Relaxed structures: F-43m ZnS(110) on Cm AlGa3N4(010) [wurtzite (11-20)]

6 cells of ZnS(110) on 2 of AlGa3N4(010), with [001] along [101]; the film is strained by −3.9% and −4.3% in the plane and +3.6% along its normal. The learned potential PET-MAD placed the film on the substrate, for up to three pairs of terminations. DFT then relaxed up to 6 Å on each side of the interface, with the rest of the substrate held and the rest of the film rigid, and the same atoms of each slab alone.

The interface (24 Al, 72 Ga, 96 N, 60 S and 60 Zn atoms), relaxed in r2SCAN+rVV10:
312
Lattice="0.0009 10.2742 0 -10.9508 0 0 0 0 50.4" pbc="T T F"
N -10.074 0.645 6.537
N -4.598 0.645 6.537
N -8.195 3.216 6.645
N -2.72 3.216 6.645
N -10.047 5.853 6.579
N -4.572 5.853 6.579
N -8.239 8.364 6.592
N -2.763 8.364 6.592
Ga -9.868 2.449 6.801
Ga -4.393 2.449 6.801
Ga -8.413 5.029 6.786
Ga -2.938 5.029 6.786
Al -9.858 7.612 6.82
Al -4.383 7.612 6.82
Ga -8.393 10.172 6.789
Ga -2.918 10.172 6.789
Ga -5.501 0.002 8.105
Ga -0.025 0.002 8.105
N -7.305 0.691 8.145
N -1.829 0.691 8.145
Al -7.286 2.589 8.137
Al -1.81 2.589 8.137
Ga -5.489 5.155 8.106
Ga -0.014 5.155 8.106
N -7.301 5.781 8.147
N -1.826 5.781 8.147
Ga -7.281 7.72 8.116
Ga -1.806 7.72 8.116
N -5.515 3.203 8.155
N -0.04 3.203 8.155
N -10.914 8.324 8.17
N -5.439 8.324 8.17
N -10.051 0.633 9.726
N -4.576 0.633 9.726
N -8.167 3.173 9.744
N -2.692 3.173 9.744
N -10.042 5.814 9.731
N -4.567 5.814 9.731
N -8.237 8.336 9.738
N -2.762 8.336 9.738
Ga -8.213 0.014 9.762
Ga -2.738 0.014 9.762
Ga -10.031 2.582 9.763
Ga -4.556 2.582 9.763
Ga -8.22 5.136 9.756
Ga -2.744 5.136 9.756
Al -10.029 7.716 9.762
Al -4.553 7.716 9.762
N -7.292 0.689 11.319
N -1.817 0.689 11.319
Al -7.297 2.587 11.319
Al -1.822 2.587 11.319
N -5.51 3.205 11.319
N -0.035 3.205 11.319
Ga -10.941 5.158 11.319
Ga -5.465 5.158 11.319
N -7.299 5.774 11.319
N -1.823 5.774 11.319
Ga -7.298 7.718 11.319
Ga -1.823 7.718 11.319
N -10.909 8.312 11.319
N -5.434 8.312 11.319
Ga -5.475 10.273 11.319
Ga 0.001 10.273 11.319
Ga -8.204 0.021 12.9
Ga -2.728 0.021 12.9
N -10.037 0.637 12.9
N -4.562 0.637 12.9
Ga -10.037 2.581 12.9
Ga -4.561 2.581 12.9
N -8.172 3.175 12.9
N -2.697 3.175 12.9
Ga -8.213 5.136 12.9
Ga -2.737 5.136 12.9
N -10.03 5.827 12.9
N -4.554 5.827 12.9
Al -10.035 7.724 12.9
Al -4.559 7.724 12.9
N -8.247 8.342 12.9
N -2.772 8.342 12.9
N -7.292 0.689 14.481
N -1.817 0.689 14.481
Al -7.297 2.587 14.481
Al -1.822 2.587 14.481
N -5.51 3.205 14.481
N -0.035 3.205 14.481
Ga -10.941 5.158 14.481
Ga -5.465 5.158 14.481
N -7.299 5.774 14.481
N -1.823 5.774 14.481
Ga -7.298 7.718 14.481
Ga -1.823 7.718 14.481
N -10.909 8.312 14.481
N -5.434 8.312 14.481
Ga -5.475 10.273 14.481
Ga 0.001 10.273 14.481
Ga -8.204 0.021 16.061
Ga -2.728 0.021 16.061
N -10.037 0.637 16.061
N -4.562 0.637 16.061
Ga -10.037 2.581 16.061
Ga -4.561 2.581 16.061
N -8.172 3.175 16.061
N -2.697 3.175 16.061
Ga -8.213 5.136 16.061
Ga -2.737 5.136 16.061
N -10.03 5.827 16.061
N -4.554 5.827 16.061
Al -10.035 7.724 16.061
Al -4.559 7.724 16.061
N -8.247 8.342 16.061
N -2.772 8.342 16.061
N -7.292 0.689 17.642
N -1.817 0.689 17.642
Al -7.297 2.587 17.642
Al -1.822 2.587 17.642
N -5.51 3.205 17.642
N -0.035 3.205 17.642
Ga -10.941 5.158 17.642
Ga -5.465 5.158 17.642
N -7.299 5.774 17.642
N -1.823 5.774 17.642
Ga -7.298 7.718 17.642
Ga -1.823 7.718 17.642
N -10.909 8.312 17.642
N -5.434 8.312 17.642
Ga -5.475 10.273 17.642
Ga 0.001 10.273 17.642
Ga -8.19 0.02 19.243
Ga -2.735 0.023 19.23
N -10.027 0.647 19.213
N -4.564 0.633 19.228
Ga -10.027 2.588 19.198
Ga -4.559 2.574 19.201
N -8.173 3.177 19.222
N -2.699 3.179 19.222
Ga -8.197 5.138 19.247
Ga -2.742 5.138 19.233
N -10.019 5.831 19.215
N -4.556 5.817 19.228
Al -10.024 7.73 19.199
Al -4.555 7.715 19.198
N -8.24 8.342 19.226
N -2.766 8.344 19.227
N -5.503 3.194 20.737
N -0.049 3.223 20.744
N -10.928 8.329 20.742
N -5.432 8.301 20.73
Ga -0.005 0.006 20.756
N -1.825 0.693 20.837
Al -7.285 2.586 20.804
Al -1.834 2.603 20.806
Ga -5.482 5.131 20.803
Ga 0.001 5.162 20.752
N -1.832 5.783 20.844
Ga -7.285 7.722 20.817
Ga -1.833 7.733 20.814
Ga -5.488 10.249 20.805
N -7.309 0.678 20.852
N -7.318 5.77 20.861
Ga -10.018 2.618 22.299
Al -4.599 7.69 22.34
Al -10.029 7.755 22.299
Ga -2.793 0.037 22.413
N -4.578 0.623 22.397
N -10.043 0.687 22.372
Ga -4.592 2.551 22.357
N -8.209 3.187 22.36
N -2.721 3.203 22.4
Ga -2.799 5.152 22.424
N -4.572 5.799 22.398
N -10.04 5.864 22.376
N -8.286 8.353 22.372
N -2.805 8.364 22.409
Ga -8.204 0.012 22.487
Ga -8.209 5.132 22.496
Ga -0.249 0.004 23.669
N -5.613 3.157 23.737
Ga -0.236 5.153 23.672
N -5.58 8.272 23.691
N -0.031 8.419 23.729
N -0.06 3.292 23.761
Al -7.261 2.533 23.871
Al -1.79 2.631 23.924
Ga -5.534 4.987 23.891
Ga -7.279 7.668 23.908
Ga -5.541 10.101 23.887
N -7.279 0.705 24.037
Ga -1.831 7.77 23.959
N -1.91 0.79 24.053
N -7.304 5.791 24.073
N -1.922 5.876 24.083
Zn -10.434 8.435 25.634
Zn -10.469 3.248 25.669
Zn -2.747 0.391 25.912
S -8.302 3.393 25.919
Zn -2.754 5.489 25.927
Zn -7.194 0.357 26.029
S -8.29 8.599 25.965
Zn -7.208 5.43 26.058
S -4.881 9.776 26.149
S -1.702 3.459 26.166
S -4.896 4.635 26.175
S -1.644 8.669 26.187
Zn -4.903 2.848 27.748
Zn -4.91 7.984 27.728
S -10.416 1.205 27.826
S -10.411 6.332 27.816
S -6.739 1.406 28.027
S -6.75 6.54 28.019
S -3.129 6.509 28.029
S -3.14 1.358 28.052
Zn -8.644 2.583 28.188
Zn -8.65 7.73 28.182
Zn -1.25 2.525 28.317
Zn -1.235 7.669 28.302
Zn -10.408 0.211 29.915
S -4.955 3.848 29.911
Zn -10.405 5.351 29.91
S -4.96 8.97 29.903
Zn -6.707 0.139 29.953
Zn -3.202 0.113 29.969
S -8.596 3.968 29.98
S -1.284 3.989 30.021
Zn -6.707 5.282 29.951
Zn -3.196 5.267 29.957
S -8.598 9.104 29.983
S -1.282 9.12 30.02
S -10.42 1.354 31.924
S -6.77 1.354 31.924
S -3.12 1.354 31.924
Zn -8.595 2.716 31.924
Zn -4.945 2.716 31.924
Zn -1.294 2.716 31.924
S -10.42 6.491 31.924
S -6.769 6.491 31.924
S -3.119 6.491 31.924
Zn -8.595 7.853 31.924
Zn -4.944 7.853 31.924
Zn -1.294 7.853 31.924
Zn -10.421 0.148 33.89
Zn -6.77 0.148 33.89
Zn -3.12 0.148 33.89
S -8.595 3.922 33.89
S -4.944 3.922 33.89
S -1.294 3.922 33.89
Zn -10.42 5.285 33.89
Zn -6.77 5.285 33.89
Zn -3.119 5.285 33.89
S -8.594 9.059 33.89
S -4.944 9.059 33.89
S -1.294 9.059 33.89
S -10.42 1.354 35.857
S -6.77 1.354 35.857
S -3.12 1.354 35.857
Zn -8.595 2.716 35.857
Zn -4.945 2.716 35.857
Zn -1.294 2.716 35.857
S -10.42 6.491 35.857
S -6.769 6.491 35.857
S -3.119 6.491 35.857
Zn -8.595 7.853 35.857
Zn -4.944 7.853 35.857
Zn -1.294 7.853 35.857
Zn -10.421 0.148 37.823
Zn -6.77 0.148 37.823
Zn -3.12 0.148 37.823
S -8.595 3.922 37.824
S -4.944 3.922 37.824
S -1.294 3.922 37.824
Zn -10.42 5.285 37.823
Zn -6.77 5.285 37.823
Zn -3.119 5.285 37.823
S -8.594 9.059 37.824
S -4.944 9.059 37.824
S -1.294 9.059 37.824
S -10.42 1.328 39.816
S -6.769 1.328 39.816
S -3.119 1.328 39.816
Zn -8.595 2.697 39.752
Zn -4.945 2.697 39.752
Zn -1.294 2.697 39.752
S -10.419 6.465 39.816
S -6.769 6.465 39.816
S -3.119 6.465 39.816
Zn -8.594 7.834 39.752
Zn -4.944 7.834 39.752
Zn -1.294 7.834 39.752
S -8.596 3.93 41.704
S -4.946 3.93 41.704
S -1.295 3.93 41.704
S -8.595 9.067 41.704
S -4.945 9.067 41.704
S -1.295 9.067 41.704
Zn -10.421 0.167 41.853
Zn -6.771 0.167 41.853
Zn -3.121 0.167 41.853
Zn -10.421 5.304 41.853
Zn -6.771 5.304 41.853
Zn -3.12 5.304 41.853
Zn -8.601 2.335 43.285
Zn -4.951 2.335 43.285
Zn -1.301 2.335 43.285
Zn -8.601 7.472 43.285
Zn -4.95 7.472 43.285
Zn -1.3 7.472 43.285
S -10.426 1.234 43.89
S -6.775 1.234 43.89
S -3.125 1.234 43.89
S -10.425 6.372 43.89
S -6.775 6.372 43.89
S -3.125 6.372 43.89

The strained slab of F-43m ZnS(110) alone (60 S and 60 Zn atoms), relaxed in r2SCAN+rVV10:
120
Lattice="0.0009 10.2742 0 -10.9508 0 0 0 0 32" pbc="T T F"
S -8.599 3.795 6.968
S -4.949 3.796 6.968
S -1.299 3.796 6.968
S -8.599 8.933 6.968
S -4.949 8.933 6.968
S -1.298 8.932 6.968
Zn -10.424 4.908 7.573
Zn -6.774 4.908 7.573
Zn -3.124 4.908 7.573
Zn -10.424 10.045 7.573
Zn -6.774 10.045 7.573
Zn -3.124 10.045 7.573
Zn -8.598 2.736 9.014
Zn -4.947 2.736 9.014
Zn -1.297 2.736 9.014
Zn -8.597 7.873 9.014
Zn -4.947 7.873 9.014
Zn -1.297 7.873 9.014
S -10.423 1.357 9.164
S -6.773 1.358 9.164
S -3.122 1.358 9.164
S -10.423 6.495 9.164
S -6.772 6.495 9.164
S -3.122 6.495 9.164
Zn -10.422 0.127 11.117
Zn -6.772 0.127 11.117
Zn -3.121 0.127 11.117
S -8.596 3.891 11.058
S -4.946 3.891 11.058
S -1.296 3.891 11.058
Zn -10.421 5.264 11.117
Zn -6.771 5.264 11.118
Zn -3.121 5.264 11.118
S -8.596 9.028 11.058
S -4.946 9.028 11.058
S -1.295 9.028 11.058
S -10.42 1.352 13.053
S -6.77 1.352 13.053
S -3.12 1.352 13.053
Zn -8.595 2.714 13.053
Zn -4.945 2.714 13.053
Zn -1.295 2.714 13.053
S -10.42 6.489 13.053
S -6.77 6.489 13.053
S -3.119 6.489 13.053
Zn -8.595 7.851 13.053
Zn -4.944 7.851 13.053
Zn -1.294 7.851 13.053
Zn -10.421 0.145 15.019
Zn -6.77 0.145 15.019
Zn -3.12 0.145 15.019
S -8.595 3.92 15.02
S -4.945 3.92 15.02
S -1.294 3.92 15.02
Zn -10.42 5.283 15.019
Zn -6.77 5.283 15.019
Zn -3.12 5.283 15.019
S -8.595 9.057 15.02
S -4.944 9.057 15.02
S -1.294 9.057 15.02
S -10.42 1.352 16.986
S -6.77 1.352 16.986
S -3.12 1.352 16.986
Zn -8.595 2.714 16.986
Zn -4.945 2.714 16.986
Zn -1.295 2.714 16.986
S -10.42 6.489 16.986
S -6.77 6.489 16.986
S -3.119 6.489 16.986
Zn -8.595 7.851 16.986
Zn -4.944 7.851 16.986
Zn -1.294 7.851 16.986
Zn -10.421 0.145 18.952
Zn -6.77 0.145 18.952
Zn -3.12 0.145 18.952
S -8.595 3.92 18.953
S -4.945 3.92 18.953
S -1.294 3.92 18.953
Zn -10.42 5.283 18.952
Zn -6.77 5.283 18.952
Zn -3.12 5.283 18.952
S -8.595 9.057 18.953
S -4.944 9.057 18.953
S -1.294 9.057 18.953
S -10.42 1.326 20.945
S -6.77 1.326 20.945
S -3.12 1.326 20.945
Zn -8.595 2.695 20.881
Zn -4.945 2.695 20.881
Zn -1.294 2.695 20.881
S -10.419 6.463 20.945
S -6.769 6.463 20.945
S -3.119 6.463 20.945
Zn -8.595 7.832 20.881
Zn -4.944 7.832 20.881
Zn -1.294 7.832 20.881
S -8.596 3.927 22.834
S -4.946 3.927 22.834
S -1.296 3.927 22.834
S -8.596 9.065 22.834
S -4.945 9.065 22.834
S -1.295 9.065 22.834
Zn -10.422 0.165 22.982
Zn -6.771 0.165 22.982
Zn -3.121 0.165 22.982
Zn -10.421 5.302 22.982
Zn -6.771 5.302 22.982
Zn -3.12 5.302 22.982
Zn -8.601 2.333 24.415
Zn -4.951 2.333 24.415
Zn -1.301 2.333 24.415
Zn -8.601 7.47 24.415
Zn -4.951 7.47 24.415
Zn -1.3 7.47 24.415
S -10.426 1.232 25.019
S -6.776 1.232 25.019
S -3.125 1.232 25.019
S -10.425 6.369 25.019
S -6.775 6.369 25.019
S -3.125 6.369 25.019
